Relaxed structures from a DFT study of the etch step *ReBr + *Br → ReBr2(g) (the Re is an adatom, and takes Br from the terrace) on Re(0001) with 1.0 Br per nm² on its terrace

They can include metastable forms and reference structures, such as a clean host or a free molecule. Learned potentials proposed many of the starting structures, and made any amorphous part.

A slab (2 Br and 65 Re atoms), relaxed in r2SCAN+rVV10 with the first 32 atoms held:
67
Lattice="11.006 0 0 -5.503 9.5315 0 0 0 22.5" pbc="T T F"
Re 0 1.589 6
Re 2.752 1.589 6
Re 5.503 1.589 6
Re 8.255 1.589 6
Re -1.376 3.971 6
Re 1.376 3.971 6
Re 4.127 3.971 6
Re 6.879 3.971 6
Re -2.752 6.354 6
Re 0 6.354 6
Re 2.752 6.354 6
Re 5.503 6.354 6
Re -4.127 8.737 6
Re -1.376 8.737 6
Re 1.376 8.737 6
Re 4.127 8.737 6
Re 1.376 0.794 8.226
Re 4.127 0.794 8.226
Re 6.879 0.794 8.226
Re 9.63 0.794 8.226
Re 0 3.177 8.226
Re 2.752 3.177 8.226
Re 5.503 3.177 8.226
Re 8.255 3.177 8.226
Re -1.376 5.56 8.226
Re 1.376 5.56 8.226
Re 4.127 5.56 8.226
Re 6.879 5.56 8.226
Re -2.752 7.943 8.226
Re 0 7.943 8.226
Re 2.752 7.943 8.226
Re 5.503 7.943 8.226
Re 1.361 3.997 10.432
Re 6.899 3.992 10.43
Re -0.002 1.585 10.519
Re 2.775 1.572 10.508
Re 5.484 1.563 10.517
Re -1.378 3.979 10.512
Re 2.748 6.348 10.519
Re 5.506 6.343 10.503
Re -2.747 6.368 10.521
Re -0.003 6.366 10.516
Re -4.126 8.728 10.507
Re 1.375 8.733 10.508
Re 4.128 8.734 10.524
Re 8.258 1.586 10.563
Re 4.127 3.996 10.579
Re -1.38 8.747 10.55
Re 6.878 0.743 12.616
Re 1.356 0.762 12.573
Re -0.019 3.186 12.585
Re 2.605 3.152 12.618
Re 5.627 3.165 12.611
Re 8.27 3.217 12.64
Re -1.375 5.58 12.605
Re 1.376 5.564 12.599
Re 6.865 5.559 12.581
Re -2.756 7.943 12.619
Re 2.749 7.906 12.597
Re 5.502 7.931 12.594
Re 0.007 7.955 12.606
Re 9.681 0.756 12.671
Re 4.132 0.809 12.752
Re 4.143 5.554 12.756
Re 4.116 3.455 14.38
Br 8.275 1.581 14.734
Br 4.121 1.227 15.597

A slab (2 Br and 65 Re atoms), relaxed in r2SCAN+rVV10 with the first 32 atoms held:
67
Lattice="11.006 0 0 -5.503 9.5315 0 0 0 22.5" pbc="T T F"
Re 0 1.589 6
Re 2.752 1.589 6
Re 5.503 1.589 6
Re 8.255 1.589 6
Re -1.376 3.971 6
Re 1.376 3.971 6
Re 4.127 3.971 6
Re 6.879 3.971 6
Re -2.752 6.354 6
Re 0 6.354 6
Re 2.752 6.354 6
Re 5.503 6.354 6
Re -4.127 8.737 6
Re -1.376 8.737 6
Re 1.376 8.737 6
Re 4.127 8.737 6
Re 1.376 0.794 8.226
Re 4.127 0.794 8.226
Re 6.879 0.794 8.226
Re 9.63 0.794 8.226
Re 0 3.177 8.226
Re 2.752 3.177 8.226
Re 5.503 3.177 8.226
Re 8.255 3.177 8.226
Re -1.376 5.56 8.226
Re 1.376 5.56 8.226
Re 4.127 5.56 8.226
Re 6.879 5.56 8.226
Re -2.752 7.943 8.226
Re 0 7.943 8.226
Re 2.752 7.943 8.226
Re 5.503 7.943 8.226
Re -0.007 1.587 10.514
Re 2.757 1.591 10.517
Re 5.493 1.577 10.483
Re 8.255 1.589 10.519
Re -1.373 3.975 10.501
Re 1.386 3.977 10.499
Re 6.877 3.991 10.497
Re -2.745 6.354 10.526
Re -0.008 6.355 10.517
Re 2.738 6.355 10.478
Re 5.522 6.351 10.509
Re -4.13 8.739 10.509
Re -1.379 8.735 10.512
Re 1.376 8.733 10.513
Re 4.123 3.966 10.579
Re 4.126 8.736 10.567
Re 1.397 0.787 12.578
Re 4.14 0.773 12.586
Re 6.878 0.783 12.592
Re -0.015 3.193 12.573
Re 8.27 3.183 12.579
Re 6.847 5.548 12.641
Re -1.391 5.562 12.619
Re 1.376 5.579 12.57
Re -2.763 7.93 12.606
Re -0.003 7.941 12.602
Re 2.712 7.938 12.649
Re 5.548 7.935 12.637
Re 9.638 0.859 12.65
Re 5.587 3.12 12.698
Re 2.693 3.162 12.748
Re 4.108 5.629 12.689
Re 4.318 4.069 14.461
Br 4.135 8.787 14.732
Br 2.393 2.979 15.63

A slab (2 Br and 65 Re atoms), relaxed in r2SCAN+rVV10 with the first 32 atoms held:
67
Lattice="11.006 0 0 -5.503 9.5315 0 0 0 22.5" pbc="T T F"
Re 0 1.589 6
Re 2.752 1.589 6
Re 5.503 1.589 6
Re 8.255 1.589 6
Re -1.376 3.971 6
Re 1.376 3.971 6
Re 4.127 3.971 6
Re 6.879 3.971 6
Re -2.752 6.354 6
Re 0 6.354 6
Re 2.752 6.354 6
Re 5.503 6.354 6
Re -4.127 8.737 6
Re -1.376 8.737 6
Re 1.376 8.737 6
Re 4.127 8.737 6
Re 1.376 0.794 8.226
Re 4.127 0.794 8.226
Re 6.879 0.794 8.226
Re 9.63 0.794 8.226
Re 0 3.177 8.226
Re 2.752 3.177 8.226
Re 5.503 3.177 8.226
Re 8.255 3.177 8.226
Re -1.376 5.56 8.226
Re 1.376 5.56 8.226
Re 4.127 5.56 8.226
Re 6.879 5.56 8.226
Re -2.752 7.943 8.226
Re 0 7.943 8.226
Re 2.752 7.943 8.226
Re 5.503 7.943 8.226
Re 0 1.59 10.526
Re 2.765 1.58 10.487
Re 5.489 1.58 10.487
Re 8.254 1.589 10.526
Re -1.376 3.972 10.505
Re 1.374 3.983 10.489
Re 6.881 3.983 10.489
Re 2.74 6.349 10.485
Re 5.514 6.349 10.486
Re -2.747 6.357 10.525
Re -0.005 6.357 10.524
Re -4.122 8.736 10.505
Re 1.37 8.736 10.505
Re 4.127 8.741 10.518
Re 4.127 3.976 10.606
Re -1.376 8.729 10.576
Re 1.345 0.794 12.59
Re 6.91 0.793 12.591
Re 9.631 0.784 12.62
Re 4.128 0.854 12.621
Re -0.01 3.184 12.604
Re 8.266 3.184 12.604
Re -1.376 5.534 12.603
Re 1.389 5.553 12.58
Re 6.865 5.553 12.582
Re 2.738 7.962 12.585
Re 5.517 7.962 12.586
Re 2.698 3.136 12.709
Re 5.559 3.134 12.709
Re 4.127 5.648 12.707
Re -2.804 7.912 12.661
Re 0.05 7.912 12.661
Re 4.13 3.992 14.475
Br -1.376 8.736 14.709
Br 4.11 3.915 16.879

A molecule (2 Br and 1 Re atoms, net moment 5 μB), relaxed in r2SCAN+rVV10:
3
pbc="F F F"
Re -0.002 0 -0.003
Br 0.097 2.412 0.052
Br -0.095 -2.412 -0.05

A slab (2 Br and 65 Re atoms), relaxed in r2SCAN+rVV10 with the first 32 atoms held:
67
Lattice="11.006 0 0 -5.503 9.5315 0 0 0 22.5" pbc="T T F"
Re 0 1.589 6
Re 2.752 1.589 6
Re 5.503 1.589 6
Re 8.255 1.589 6
Re -1.376 3.971 6
Re 1.376 3.971 6
Re 4.127 3.971 6
Re 6.879 3.971 6
Re -2.752 6.354 6
Re 0 6.354 6
Re 2.752 6.354 6
Re 5.503 6.354 6
Re -4.127 8.737 6
Re -1.376 8.737 6
Re 1.376 8.737 6
Re 4.127 8.737 6
Re 1.376 0.794 8.226
Re 4.127 0.794 8.226
Re 6.879 0.794 8.226
Re 9.63 0.794 8.226
Re 0 3.177 8.226
Re 2.752 3.177 8.226
Re 5.503 3.177 8.226
Re 8.255 3.177 8.226
Re -1.376 5.56 8.226
Re 1.376 5.56 8.226
Re 4.127 5.56 8.226
Re 6.879 5.56 8.226
Re -2.752 7.943 8.226
Re 0 7.943 8.226
Re 2.752 7.943 8.226
Re 5.503 7.943 8.226
Re 0.006 1.585 10.51
Re 2.754 1.584 10.513
Re 5.501 1.595 10.504
Re 8.254 1.595 10.519
Re -1.381 3.969 10.518
Re 1.377 3.963 10.457
Re 4.122 3.983 10.515
Re 6.877 3.972 10.522
Re -2.758 6.353 10.504
Re 0.001 6.368 10.526
Re 5.491 6.353 10.516
Re -4.122 8.737 10.513
Re -1.364 8.731 10.526
Re 1.364 8.73 10.526
Re 4.135 8.74 10.457
Re 2.756 6.352 10.604
Re 1.383 0.79 12.617
Re 4.13 0.796 12.598
Re 6.873 0.816 12.585
Re 9.637 0.826 12.605
Re -0.024 3.155 12.605
Re 2.732 3.166 12.578
Re 5.497 3.169 12.59
Re 8.245 3.183 12.619
Re -1.398 5.554 12.586
Re 6.883 5.569 12.591
Re -2.752 7.94 12.598
Re 5.503 7.965 12.579
Re 1.318 5.458 12.717
Re 4.151 5.547 12.684
Re -0.001 7.943 12.701
Re 2.811 8.044 12.716
Re 2.074 6.746 14.552
Br 4.041 5.611 15.448
Br 0.097 7.885 15.461

A slab (2 Br and 65 Re atoms), relaxed in r2SCAN+rVV10 with the first 32 atoms held:
67
Lattice="11.006 0 0 -5.503 9.5315 0 0 0 22.5" pbc="T T F"
Re 0 1.589 6
Re 2.752 1.589 6
Re 5.503 1.589 6
Re 8.255 1.589 6
Re -1.376 3.971 6
Re 1.376 3.971 6
Re 4.127 3.971 6
Re 6.879 3.971 6
Re -2.752 6.354 6
Re 0 6.354 6
Re 2.752 6.354 6
Re 5.503 6.354 6
Re -4.127 8.737 6
Re -1.376 8.737 6
Re 1.376 8.737 6
Re 4.127 8.737 6
Re 1.376 0.794 8.226
Re 4.127 0.794 8.226
Re 6.879 0.794 8.226
Re 9.63 0.794 8.226
Re 0 3.177 8.226
Re 2.752 3.177 8.226
Re 5.503 3.177 8.226
Re 8.255 3.177 8.226
Re -1.376 5.56 8.226
Re 1.376 5.56 8.226
Re 4.127 5.56 8.226
Re 6.879 5.56 8.226
Re -2.752 7.943 8.226
Re 0 7.943 8.226
Re 2.752 7.943 8.226
Re 5.503 7.943 8.226
Re -0.003 1.584 10.513
Re 2.745 1.585 10.511
Re 5.503 1.595 10.519
Re 8.257 1.595 10.505
Re -1.371 3.983 10.515
Re 1.375 3.963 10.457
Re 4.133 3.969 10.519
Re 6.881 3.972 10.523
Re -2.74 6.353 10.515
Re 2.751 6.368 10.526
Re 5.51 6.353 10.505
Re -4.133 8.737 10.513
Re -1.383 8.741 10.457
Re 1.387 8.73 10.526
Re 4.116 8.731 10.526
Re -0.005 6.351 10.605
Re 1.369 0.791 12.617
Re 4.121 0.827 12.606
Re 6.885 0.816 12.586
Re 9.627 0.796 12.599
Re 0.019 3.166 12.578
Re 2.776 3.155 12.606
Re 5.513 3.183 12.619
Re 8.261 3.169 12.591
Re 4.149 5.554 12.586
Re 6.875 5.569 12.591
Re 5.503 7.94 12.599
Re -2.752 7.965 12.578
Re -1.399 5.547 12.685
Re 1.433 5.458 12.716
Re 2.752 7.943 12.703
Re -0.06 8.045 12.717
Re 0.677 6.745 14.552
Br -1.292 5.616 15.451
Br 2.652 7.886 15.464
